Relaxed structures from a DFT study of a Ge dangling bond (backed by three O) near the interface of GeO2 on Ge(001)

They can include metastable forms and reference structures, such as a clean host or a free molecule. Learned potentials proposed many of the starting structures, and made any amorphous part.

A reaction's end (Ge124H8NO63, net moment 1 μB), relaxed in r2SCAN:
196
Lattice="11.3532 0 0 0 11.3532 0 0.4811 -0.3806 28.5721" pbc="T T T"
O 10.723 10.141 0.019
H 4.364 9.391 0.138
O 5.057 4.836 0.156
O 5.775 0.59 0.478
O 3.2 2.854 0.84
O 8.666 8.24 0.79
H 11.174 5.407 0.984
Ge 7.193 1.349 1.28
Ge 2.042 7.479 1.279
Ge 9.857 9.439 1.411
Ge 2.021 1.674 1.475
Ge 4.299 4.06 1.564
Ge 10.238 4.383 1.623
Ge 3.876 9.199 1.564
Ge 7.505 7.16 1.675
Ge 8.628 11.197 2.641
Ge 0.232 2.751 2.806
Ge 5.935 2.784 2.843
Ge 2.949 5.668 2.777
Ge 0.25 8.371 2.763
Ge 3.091 11.212 2.753
Ge 5.783 8.391 2.877
Ge 8.769 5.633 3.066
Ge 10.093 1.264 4.108
Ge 4.518 1.274 4.207
Ge 1.604 4.205 4.24
Ge 1.564 9.9 4.198
Ge 7.237 9.87 4.201
Ge 7.293 4.165 4.327
Ge 4.441 6.919 4.288
Ge 10.249 7.046 4.345
Ge 3.061 2.736 5.582
Ge 8.743 2.695 5.62
Ge 3.009 8.432 5.602
Ge 8.71 8.472 5.617
Ge 0.141 11.269 5.623
Ge 0.239 5.571 5.735
Ge 5.853 5.552 5.726
Ge 5.893 11.261 5.686
Ge 1.597 1.341 7.005
Ge 7.3 7.028 7.043
Ge 4.439 9.825 7.045
Ge 7.32 1.319 7.084
Ge 4.433 4.119 7.099
Ge 10.133 4.131 7.068
Ge 1.647 7.015 7.099
Ge 10.101 9.86 7.083
Ge 3.005 -0.093 8.418
Ge 8.701 5.585 8.436
Ge 8.708 -0.089 8.524
Ge 0.21 2.732 8.477
Ge 5.88 2.722 8.487
Ge 3.045 5.578 8.511
Ge 0.182 8.419 8.472
Ge 5.867 8.416 8.471
Ge 4.421 1.3 9.863
Ge 10.153 1.325 9.918
Ge 1.606 4.149 9.916
Ge 7.293 4.183 9.865
Ge 4.475 6.996 9.917
Ge 10.107 6.982 9.88
Ge 1.62 9.838 9.86
Ge 7.264 9.835 9.915
Ge 0.222 -0.129 11.3
Ge 5.799 -0.112 11.303
Ge 3.041 2.717 11.315
Ge 8.728 2.798 11.273
Ge 5.875 5.55 11.319
Ge 11.521 5.573 11.304
Ge 3.043 8.444 11.291
Ge 8.687 8.394 11.309
Ge 7.221 1.401 12.592
Ge 1.651 1.257 12.735
Ge 4.439 4.149 12.749
Ge 1.606 7.014 12.662
Ge 7.264 6.974 12.742
Ge 10.147 9.805 12.697
Ge 10.126 4.168 12.766
Ge 4.406 9.841 12.794
Ge 8.645 -0.036 13.894
Ge 0.238 2.686 14.094
Ge 2.979 5.596 14.092
Ge 11.588 8.378 14.147
Ge 5.861 2.72 14.16
Ge 8.703 5.61 14.184
Ge 5.809 8.37 14.158
Ge 3.013 -0.114 14.294
Ge 7.335 9.865 15.324
Ge 10.087 1.24 15.374
Ge 1.637 4.121 15.506
Ge 7.269 4.17 15.57
Ge 4.297 7.006 15.611
Ge 10.195 6.961 15.609
Ge 4.534 1.265 15.679
Ge 1.564 9.771 15.728
Ge 9.179 8.955 16.592
Ge 10.91 10.769 16.741
Ge 8.948 2.868 16.764
Ge 3.341 3.042 16.927
Ge 11.357 5.237 16.926
Ge 5.651 5.453 16.895
Ge 6.028 11.107 16.915
Ge 2.938 8.349 17.246
O 10.099 4.062 17.346
O 4.499 4.255 17.552
H 6.886 0.566 17.881
O 6.398 6.421 18.203
O 8.394 8.867 18.203
O 8.446 2.118 18.304
H 0.581 5.535 18.29
O 10.847 0.151 18.384
O 2.492 2.494 18.398
Ge 4.668 9.684 18.35
O 2.081 7.327 18.515
O 3.884 11.061 19.178
O 10.628 7.435 19.305
O 6.691 3.856 19.529
O 5.458 8.73 19.644
O 1.129 9.616 19.613
Ge 0.936 7.883 19.727
Ge 9.187 8.393 19.677
Ge 8.2 2.971 19.79
Ge 6.344 7.226 19.756
Ge 11.146 10.71 19.896
Ge 2.596 2.983 20.063
O 9.582 3.943 20.21
O 3.783 4.245 20.282
O 1.082 3.69 20.548
O 7.936 7.497 20.48
O 9.775 9.809 20.545
Ge 5.464 4.402 20.678
Ge 3.919 0.183 20.838
O 0.36 0.574 20.984
O 5.666 6.114 20.952
O 2.966 1.614 21.082
O 7.972 1.844 21.113
O 5.569 0.543 21.314
Ge 10.894 3.784 21.343
O 1.2 7.424 21.399
O 3.385 10.191 21.809
Ge 6.478 1.845 22.018
O 5.797 3.45 22.116
O 10.799 5.277 22.203
O 10.596 2.533 22.543
O 5.615 8.397 22.52
Ge 11.424 0.997 22.639
Ge 11.728 6.635 22.735
Ge 4.299 9.436 23.079
O 10.386 -0.249 23.295
O 1.484 1.047 23.641
O 3.359 3.109 23.633
O 7.642 6.384 23.618
O 10.415 7.513 23.568
O 6.865 1.458 23.67
Ge 6.056 7.149 23.701
O 1.654 6.147 23.824
O 4.626 6.101 23.876
O 3.111 8.554 23.995
H 3.92 3.766 24.063
O 4.895 10.754 24.082
O 7.872 10.29 24.325
Ge 6.453 -0.02 24.512
Ge 9.171 6.675 24.522
Ge 3.125 6.87 24.476
H 8.758 1.972 24.605
Ge 2.137 2.358 24.61
Ge 9.443 10.948 24.726
O 0.797 3.451 24.853
O 9.873 5.155 25.057
O 5.991 8.197 25.121
N 9.077 1.373 25.369
H 9.838 1.869 25.887
O 8.708 7.666 25.901
H 8.296 1.315 26.039
O 2.881 1.68 26.037
Ge 11.166 4.369 25.957
O 10.099 10.156 26.088
O 6.474 0.523 26.18
O 3.056 6.638 26.194
O 1.52 10.525 26.287
O 0.53 7.915 26.483
Ge 7.064 7.96 26.472
O 10.417 3.055 26.887
Ge 11.542 9.566 26.896
Ge 2.651 0.268 27.04
O 0.717 5.272 27.116
O 6.426 6.534 27.22
Ge 1.664 6.778 27.316
O 4.159 10.751 27.298
O 6.886 9.402 27.445
Ge 5.896 10.866 27.505
O 8.164 4.365 27.701
Ge 9.385 3.263 28.336
O 1.838 0.697 28.516
O 8.6 1.671 28.483
Ge 6.984 5.434 28.477

A reaction's end (Ge124H8NO63, net moment 1 μB), relaxed in r2SCAN:
196
Lattice="11.3532 0 0 0 11.3532 0 0.4811 -0.3806 28.5721" pbc="T T T"
O 5.03 4.759 0.149
H 4.377 9.352 0.141
O 5.89 0.385 0.569
O 3.179 2.795 0.836
O 8.36 8.451 0.764
H 11.158 5.4 0.984
Ge 2.013 7.455 1.244
Ge 7.213 1.356 1.364
Ge 9.766 9.473 1.367
Ge 1.973 1.646 1.49
Ge 4.25 4.021 1.566
Ge 10.204 4.383 1.612
Ge 3.841 9.183 1.558
Ge 7.417 7.165 1.704
Ge 0.184 8.347 2.693
Ge 8.634 11.208 2.707
Ge 0.196 2.758 2.808
Ge 2.911 5.655 2.761
Ge 3.056 11.197 2.757
Ge 5.885 2.774 2.868
Ge 5.716 8.381 2.921
Ge 8.76 5.659 3.053
Ge 10.084 1.28 4.145
Ge 4.478 1.257 4.224
Ge 1.573 4.2 4.241
Ge 1.504 9.879 4.166
Ge 7.207 9.863 4.216
Ge 7.262 4.185 4.311
Ge 4.379 6.901 4.305
Ge 10.224 7.059 4.348
Ge 3.033 2.736 5.588
Ge 8.712 2.716 5.621
Ge 2.95 8.425 5.599
Ge 8.684 8.475 5.628
Ge 0.124 11.262 5.629
Ge 0.214 5.576 5.733
Ge 5.821 5.551 5.729
Ge 5.865 11.256 5.698
Ge 1.578 1.335 7.01
Ge 7.273 7.025 7.045
Ge 4.402 9.816 7.04
Ge 7.294 1.326 7.083
Ge 4.41 4.115 7.105
Ge 10.107 4.139 7.071
Ge 1.614 7.012 7.111
Ge 10.079 9.861 7.09
Ge 2.986 -0.094 8.424
Ge 8.677 5.588 8.441
Ge 8.688 -0.081 8.523
Ge 0.188 2.731 8.473
Ge 5.859 2.722 8.493
Ge 3.026 5.579 8.514
Ge 0.157 8.42 8.482
Ge 5.84 8.415 8.468
Ge 4.404 1.299 9.867
Ge 10.135 1.326 9.92
Ge 1.587 4.146 9.913
Ge 7.274 4.182 9.87
Ge 4.458 6.994 9.919
Ge 10.085 6.983 9.886
Ge 1.601 9.838 9.865
Ge 7.244 9.836 9.91
Ge 0.206 -0.126 11.303
Ge 5.786 -0.11 11.303
Ge 3.024 2.718 11.317
Ge 8.716 2.801 11.275
Ge 5.86 5.552 11.324
Ge 11.506 5.57 11.301
Ge 3.03 8.445 11.291
Ge 8.669 8.397 11.31
Ge 7.21 1.403 12.591
Ge 1.636 1.258 12.737
Ge 1.597 7.008 12.657
Ge 7.254 6.972 12.746
Ge 10.132 9.806 12.699
Ge 4.426 4.149 12.752
Ge 10.116 4.168 12.768
Ge 4.396 9.84 12.79
Ge 8.632 -0.032 13.895
Ge 11.582 2.69 14.099
Ge 2.97 5.598 14.097
Ge 11.583 8.373 14.138
Ge 5.855 2.723 14.159
Ge 8.698 5.607 14.187
Ge 5.802 8.373 14.156
Ge 3.006 -0.114 14.287
Ge 7.323 9.868 15.326
Ge 10.076 1.242 15.374
Ge 1.632 4.12 15.514
Ge 7.267 4.166 15.575
Ge 4.298 7.011 15.608
Ge 10.195 6.96 15.606
Ge 4.53 1.262 15.669
Ge 1.567 9.762 15.713
Ge 9.178 8.956 16.577
Ge 10.918 10.764 16.716
Ge 8.937 2.857 16.782
Ge 3.35 3.038 16.919
Ge 11.35 5.235 16.931
Ge 5.656 5.463 16.893
Ge 6.018 11.111 16.92
Ge 2.946 8.353 17.244
O 10.078 4.072 17.333
O 4.516 4.247 17.53
H 6.884 0.584 17.868
O 6.378 6.442 18.206
O 8.394 8.852 18.184
O 10.908 0.154 18.349
O 8.456 2.12 18.334
H 0.567 5.515 18.301
O 2.54 2.474 18.4
Ge 4.661 9.7 18.374
O 2.084 7.294 18.474
O 3.883 11.062 19.223
O 10.634 7.42 19.293
O 6.755 3.913 19.546
O 1.165 9.576 19.572
Ge 0.949 7.849 19.701
Ge 9.209 8.406 19.657
O 5.47 8.749 19.655
Ge 8.241 2.993 19.82
Ge 6.361 7.249 19.759
Ge 11.212 10.708 19.859
Ge 2.653 3 20.056
O 9.652 3.938 20.208
O 3.834 4.274 20.243
O 1.141 3.726 20.513
O 7.958 7.521 20.474
O 9.813 9.832 20.483
Ge 5.505 4.433 20.683
Ge 3.974 0.217 20.873
O 0.483 0.566 20.918
O 5.697 6.147 20.972
O 3.033 1.66 21.104
O 8.008 1.9 21.163
O 5.633 0.589 21.296
Ge 10.965 3.739 21.339
O 1.231 7.382 21.366
O 3.464 10.249 21.888
Ge 6.506 1.888 22.061
O 5.81 3.492 22.125
O 10.884 5.208 22.253
O 10.685 2.458 22.497
O 5.692 8.443 22.541
Ge 11.48 0.898 22.594
Ge 0.45 6.592 22.726
Ge 4.406 9.508 23.147
O 10.504 10.902 23.108
O 1.521 0.97 23.636
O 7.71 6.388 23.629
O 10.493 7.458 23.58
O 6.84 1.555 23.724
O 3.422 3.017 23.677
Ge 6.133 7.173 23.678
O 1.753 6.172 23.813
O 4.711 6.134 23.904
O 3.225 8.596 24.053
H 4.002 3.625 24.151
O 7.963 10.297 24.229
O 5.047 10.771 24.171
H 9.269 1.994 24.432
Ge 6.632 0.037 24.544
Ge 9.265 6.596 24.512
Ge 3.205 6.903 24.486
Ge 2.155 2.278 24.607
Ge 9.575 10.961 24.597
O 0.862 3.42 24.851
N 9.34 1.28 25.143
O 9.941 5.08 25.059
O 6.104 8.195 25.147
O 10.16 9.921 25.853
H 9.832 1.62 25.959
Ge 11.211 4.277 25.977
O 8.797 7.478 25.981
O 2.859 1.611 26.069
O 6.575 0.474 26.25
O 3.111 6.67 26.209
O 1.566 10.391 26.337
Ge 7.151 7.778 26.442
O 0.514 7.816 26.632
Ge 11.501 9.5 26.861
O 10.454 3.026 26.955
Ge 2.618 0.212 27.068
O 0.818 5.179 27.11
O 6.374 6.511 27.298
Ge 1.718 6.694 27.327
O 4.171 10.752 27.384
O 6.995 9.311 27.472
Ge 5.884 10.951 27.544
O 8.157 4.37 27.714
Ge 9.367 3.241 28.331
H 7.528 9.194 28.293
O 1.8 0.625 28.544
Ge 6.952 5.368 28.524
O 10.983 9.828 28.502
O 8.579 1.668 28.561

A reaction's end (Ge124H8NO63, net moment 1 μB), relaxed in r2SCAN:
196
Lattice="11.3532 0 0 0 11.3532 0 0.4811 -0.3806 28.5721" pbc="T T T"
O 4.924 4.906 0.144
H 4.35 9.322 0.078
O 5.816 0.607 0.528
O 3.14 2.856 0.828
O 8.557 8.249 0.79
H 11.131 5.486 1.031
Ge 7.216 1.387 1.304
Ge 2.064 7.455 1.312
Ge 9.746 9.503 1.27
Ge 1.957 1.665 1.428
Ge 4.251 4.049 1.539
Ge 3.868 9.205 1.505
Ge 10.182 4.431 1.598
Ge 7.432 7.148 1.678
Ge 0.194 8.431 2.628
Ge 8.602 11.206 2.644
Ge 3.045 11.21 2.715
Ge 0.179 2.775 2.76
Ge 5.916 2.809 2.82
Ge 2.94 5.654 2.787
Ge 5.729 8.391 2.882
Ge 8.725 5.654 3.069
Ge 10.064 1.286 4.086
Ge 1.514 9.902 4.146
Ge 4.489 1.285 4.16
Ge 1.542 4.217 4.213
Ge 7.189 9.89 4.183
Ge 7.25 4.189 4.323
Ge 4.398 6.932 4.297
Ge 10.22 7.103 4.276
Ge 3.021 2.748 5.543
Ge 0.107 -0.075 5.59
Ge 8.703 2.709 5.603
Ge 2.953 8.445 5.585
Ge 8.678 8.496 5.586
Ge 5.85 -0.069 5.665
Ge 0.19 5.614 5.69
Ge 5.811 5.564 5.726
Ge 1.569 1.349 6.969
Ge 10.097 4.159 7.032
Ge 7.276 7.046 7.016
Ge 4.399 9.841 7.018
Ge 7.285 1.331 7.066
Ge 4.394 4.121 7.078
Ge 1.605 7.024 7.081
Ge 10.069 9.876 7.058
Ge 2.976 -0.077 8.399
Ge 0.18 2.75 8.438
Ge 8.668 5.597 8.416
Ge 5.839 8.434 8.442
Ge 8.676 -0.078 8.504
Ge 5.847 2.729 8.471
Ge 3.007 5.582 8.49
Ge 0.144 8.429 8.454
Ge 4.394 1.309 9.849
Ge 7.264 4.192 9.845
Ge 1.591 9.848 9.836
Ge 10.128 1.339 9.887
Ge 1.576 4.151 9.895
Ge 4.453 7.001 9.885
Ge 10.075 6.991 9.863
Ge 7.238 9.844 9.897
Ge 0.199 -0.113 11.275
Ge 5.773 -0.106 11.285
Ge 3.017 2.727 11.301
Ge 8.703 2.803 11.25
Ge 5.849 5.561 11.301
Ge 11.493 5.576 11.282
Ge 3.02 8.448 11.262
Ge 8.661 8.402 11.296
Ge 7.199 1.405 12.573
Ge 1.592 7.011 12.636
Ge 1.632 1.262 12.718
Ge 4.422 4.157 12.736
Ge 10.104 4.17 12.745
Ge 7.24 6.979 12.728
Ge 10.132 9.816 12.674
Ge 4.385 9.84 12.772
Ge 8.627 -0.03 13.873
Ge 5.845 2.725 14.148
Ge 11.576 2.692 14.076
Ge 2.967 5.604 14.086
Ge 5.785 8.371 14.149
Ge 11.585 8.387 14.117
Ge 8.682 5.609 14.163
Ge 2.996 -0.115 14.277
Ge 7.324 9.864 15.303
Ge 10.074 1.242 15.351
Ge 1.634 4.115 15.494
Ge 7.259 4.17 15.561
Ge 4.28 7.013 15.619
Ge 10.192 6.965 15.563
Ge 4.525 1.258 15.664
Ge 1.563 9.765 15.719
Ge 9.172 8.944 16.562
Ge 10.898 10.76 16.703
Ge 8.951 2.873 16.751
Ge 3.336 3.029 16.928
Ge 11.358 5.258 16.892
Ge 5.645 5.453 16.892
Ge 6.034 11.11 16.901
O 10.087 4.097 17.296
Ge 2.949 8.376 17.279
O 4.501 4.242 17.527
H 6.909 0.598 17.827
H 0.58 5.597 18.247
O 6.377 6.421 18.198
O 8.402 8.816 18.169
O 10.845 0.151 18.328
O 8.485 2.133 18.297
O 2.514 2.486 18.403
Ge 4.709 9.691 18.379
O 2.099 7.384 18.565
O 3.969 11.074 19.212
O 10.673 7.466 19.324
O 6.797 3.893 19.557
Ge 9.203 8.39 19.659
O 5.496 8.717 19.652
O 1.129 9.685 19.663
Ge 8.3 2.993 19.797
Ge 6.363 7.2 19.77
Ge 0.961 7.95 19.788
Ge 11.116 10.764 19.877
Ge 2.652 2.956 20.081
O 9.701 3.959 20.161
O 3.904 4.151 20.288
O 1.181 3.754 20.544
O 7.969 7.467 20.457
O 9.74 9.843 20.485
Ge 5.564 4.368 20.729
Ge 4.015 0.206 20.877
O 11.584 0.701 20.917
O 5.694 6.095 20.971
O 2.939 1.554 21.074
O 8.098 1.856 21.104
O 5.66 0.637 21.29
Ge 10.987 3.831 21.337
O 1.238 7.505 21.458
O 3.531 10.199 21.843
Ge 6.642 1.843 22.072
O 5.938 3.449 22.175
O 10.889 5.336 22.173
Ge 11.301 1.018 22.611
O 10.668 2.643 22.574
O 5.7 8.368 22.553
Ge 0.401 6.697 22.783
O 10.153 -0.173 23.127
Ge 4.447 9.477 23.133
O 10.383 7.546 23.532
O 1.357 0.94 23.63
O 3.333 2.907 23.617
O 7.117 1.414 23.681
O 7.685 6.371 23.722
Ge 6.1 7.14 23.764
O 1.659 6.288 23.942
H 3.859 3.59 24.049
O 4.638 6.129 23.952
O 3.222 8.638 24.05
O 5.088 10.8 24.081
Ge 3.174 6.966 24.546
O 7.958 10.173 24.503
Ge 6.652 -0.002 24.587
Ge 2.077 2.206 24.608
Ge 9.225 6.726 24.597
Ge 9.606 10.787 24.733
O 0.903 3.468 24.894
O 10.103 5.309 25.135
O 5.998 8.211 25.164
H 9.477 1.782 25.391
O 10.586 9.556 25.458
N 9.731 0.885 25.784
O 2.9 1.459 25.963
Ge 11.296 4.373 26.019
O 8.704 7.618 26.026
O 6.514 0.598 26.224
H 11.538 0.914 26.213
O 3.119 6.822 26.288
Ge 7.061 8.004 26.522
O 1.787 10.042 26.569
H 9.37 0.817 26.73
O 10.379 3.188 26.913
Ge 11.546 9.405 26.894
Ge 2.629 0.137 27.058
O 11.789 7.688 27.087
O 1.031 5.091 27.19
O 6.346 6.617 27.293
Ge 1.812 6.653 27.466
O 6.898 9.446 27.494
O 4.205 10.814 27.468
Ge 5.94 10.94 27.52
O 8.028 4.353 27.715
Ge 9.335 3.335 28.307
O 10.701 9.956 28.337
O 1.774 0.655 28.498
O 8.663 1.702 28.549
Ge 6.888 5.454 28.482

A reaction's end (Ge124H8NO63, net moment 1 μB), relaxed in r2SCAN:
196
Lattice="11.3532 0 0 0 11.3532 0 0.4811 -0.3806 28.5721" pbc="T T T"
O 4.976 4.806 0.118
H 4.308 9.397 0.083
O 5.848 0.61 0.505
O 8.567 8.149 0.831
O 3.178 2.806 0.858
H 11.175 5.448 1.052
Ge 7.25 1.362 1.316
Ge 2.014 7.455 1.26
Ge 9.75 9.382 1.371
Ge 2.036 1.601 1.495
Ge 4.278 4.024 1.545
Ge 10.202 4.382 1.55
Ge 3.852 9.176 1.507
Ge 7.423 7.066 1.704
Ge 0.182 2.718 2.739
Ge 2.926 5.643 2.739
Ge 0.207 8.366 2.7
Ge 8.6 11.143 2.667
Ge 5.932 2.773 2.837
Ge 3.078 11.154 2.792
Ge 5.72 8.347 2.873
Ge 8.743 5.574 3.064
Ge 10.067 1.24 4.09
Ge 4.519 1.249 4.198
Ge 1.55 4.18 4.184
Ge 7.175 9.845 4.195
Ge 1.515 9.859 4.192
Ge 7.266 4.14 4.342
Ge 4.38 6.897 4.285
Ge 10.223 7.026 4.301
Ge 3.027 2.722 5.54
Ge 8.716 2.663 5.618
Ge 2.959 8.404 5.607
Ge 8.678 8.447 5.586
Ge 0.108 11.25 5.609
Ge 5.811 5.535 5.715
Ge 0.205 5.551 5.701
Ge 5.864 11.238 5.697
Ge 1.575 1.326 6.976
Ge 10.106 4.115 7.047
Ge 7.271 7.013 7.019
Ge 4.4 9.806 7.038
Ge 7.299 1.292 7.084
Ge 4.4 4.094 7.077
Ge 1.607 6.981 7.09
Ge 10.067 9.837 7.061
Ge 2.978 -0.101 8.406
Ge 8.672 5.568 8.415
Ge 8.688 -0.113 8.518
Ge 0.189 2.719 8.454
Ge 5.853 2.703 8.472
Ge 3.017 5.552 8.499
Ge 0.147 8.397 8.456
Ge 5.845 8.405 8.455
Ge 7.268 4.168 9.847
Ge 1.591 9.825 9.838
Ge 4.397 1.289 9.852
Ge 10.137 1.31 9.898
Ge 1.583 4.129 9.904
Ge 4.456 6.977 9.893
Ge 10.075 6.968 9.865
Ge 7.243 9.819 9.907
Ge 0.206 -0.137 11.286
Ge 5.779 -0.122 11.287
Ge 3.024 2.709 11.308
Ge 8.712 2.784 11.251
Ge 5.858 5.542 11.304
Ge 11.499 5.56 11.284
Ge 3.024 8.431 11.264
Ge 8.668 8.382 11.302
Ge 7.205 1.393 12.572
Ge 1.593 7.002 12.638
Ge 1.636 1.248 12.722
Ge 4.427 4.147 12.739
Ge 10.11 4.158 12.746
Ge 7.245 6.964 12.731
Ge 10.134 9.799 12.682
Ge 4.389 9.828 12.771
Ge 8.629 -0.041 13.873
Ge 5.858 2.722 14.145
Ge 11.58 2.683 14.079
Ge 2.973 5.6 14.084
Ge 5.792 8.364 14.146
Ge 11.59 8.378 14.126
Ge 8.692 5.602 14.164
Ge 3.003 -0.123 14.275
Ge 10.07 1.238 15.349
Ge 7.325 9.858 15.306
Ge 1.638 4.116 15.49
Ge 4.535 1.258 15.65
Ge 7.268 4.17 15.562
Ge 4.285 7.016 15.614
Ge 10.192 6.961 15.573
Ge 1.568 9.766 15.72
Ge 9.179 8.95 16.566
Ge 10.905 10.769 16.705
Ge 8.951 2.869 16.755
Ge 3.353 3.033 16.905
Ge 11.363 5.253 16.895
Ge 5.655 5.466 16.885
Ge 6.038 11.12 16.896
O 10.109 4.074 17.294
Ge 2.96 8.386 17.273
O 4.514 4.246 17.511
H 6.921 0.61 17.813
H 0.584 5.594 18.25
O 6.377 6.461 18.182
O 8.409 8.849 18.174
O 10.844 0.183 18.321
O 8.464 2.147 18.305
O 2.548 2.472 18.383
Ge 4.702 9.724 18.38
O 2.107 7.39 18.552
O 3.95 -0.253 19.217
O 10.679 7.491 19.31
O 6.78 3.937 19.537
O 5.507 8.763 19.649
O 1.144 9.71 19.598
Ge 9.218 8.424 19.661
Ge 8.275 3.029 19.791
Ge 6.374 7.247 19.752
Ge 0.969 7.978 19.763
Ge 11.146 10.795 19.865
Ge 2.655 3 20.043
O 9.681 3.994 20.134
O 3.88 4.223 20.251
O 1.168 3.799 20.452
O 7.976 7.506 20.454
O 9.775 9.872 20.485
Ge 5.542 4.431 20.697
Ge 3.998 0.252 20.875
O 11.669 0.718 20.904
O 5.681 6.154 20.949
O 2.955 1.629 21.078
O 8.071 1.924 21.125
O 5.645 0.671 21.289
Ge 10.993 3.89 21.279
O 1.24 7.586 21.446
O 3.483 10.27 21.863
Ge 6.596 1.91 22.066
O 5.885 3.512 22.146
O 10.893 5.411 22.078
O 10.744 2.71 22.537
Ge 11.331 1.071 22.584
O 5.657 8.448 22.584
Ge 0.395 6.751 22.749
O 10.164 -0.123 23.038
Ge 4.387 9.538 23.157
O 10.376 7.584 23.509
O 1.301 0.991 23.73
O 7.01 1.511 23.694
O 3.434 2.854 23.66
O 7.655 6.442 23.677
Ge 6.074 7.211 23.778
O 1.651 6.306 23.888
H 3.907 3.61 24.031
O 4.618 6.191 23.964
O 3.177 8.68 24.07
O 5.008 10.864 24.124
O 7.897 10.223 24.309
Ge 6.607 0.042 24.54
Ge 9.208 6.747 24.545
Ge 3.134 7.001 24.548
Ge 2.116 2.262 24.627
Ge 9.515 10.919 24.656
O 0.999 3.567 24.922
O 10.045 5.27 24.994
O 6.012 8.246 25.208
O 10.456 9.662 25.436
Ge 11.229 4.409 25.952
O 8.719 7.575 26.017
O 2.739 1.548 26.1
O 6.67 0.573 26.209
H 11.183 1.088 26.307
O 3.033 6.787 26.278
Ge 7.094 7.97 26.542
O 1.821 10.111 26.464
O 10.36 3.119 26.781
O 11.759 7.928 26.909
Ge 11.483 9.72 26.872
Ge 2.787 0.075 27.033
N 11.047 0.434 27.071
O 0.778 5.259 27.186
O 6.356 6.596 27.315
O 4.364 10.738 27.268
H 10.087 0.553 27.388
Ge 1.642 6.806 27.386
O 7.011 9.411 27.532
Ge 6.083 10.911 27.494
O 8.067 4.344 27.664
H 11.643 0.745 27.84
Ge 9.362 3.3 28.225
Ge 6.909 5.401 28.472
O 10.785 9.839 28.517
O 1.992 0.471 28.559
O 8.708 1.67 28.554
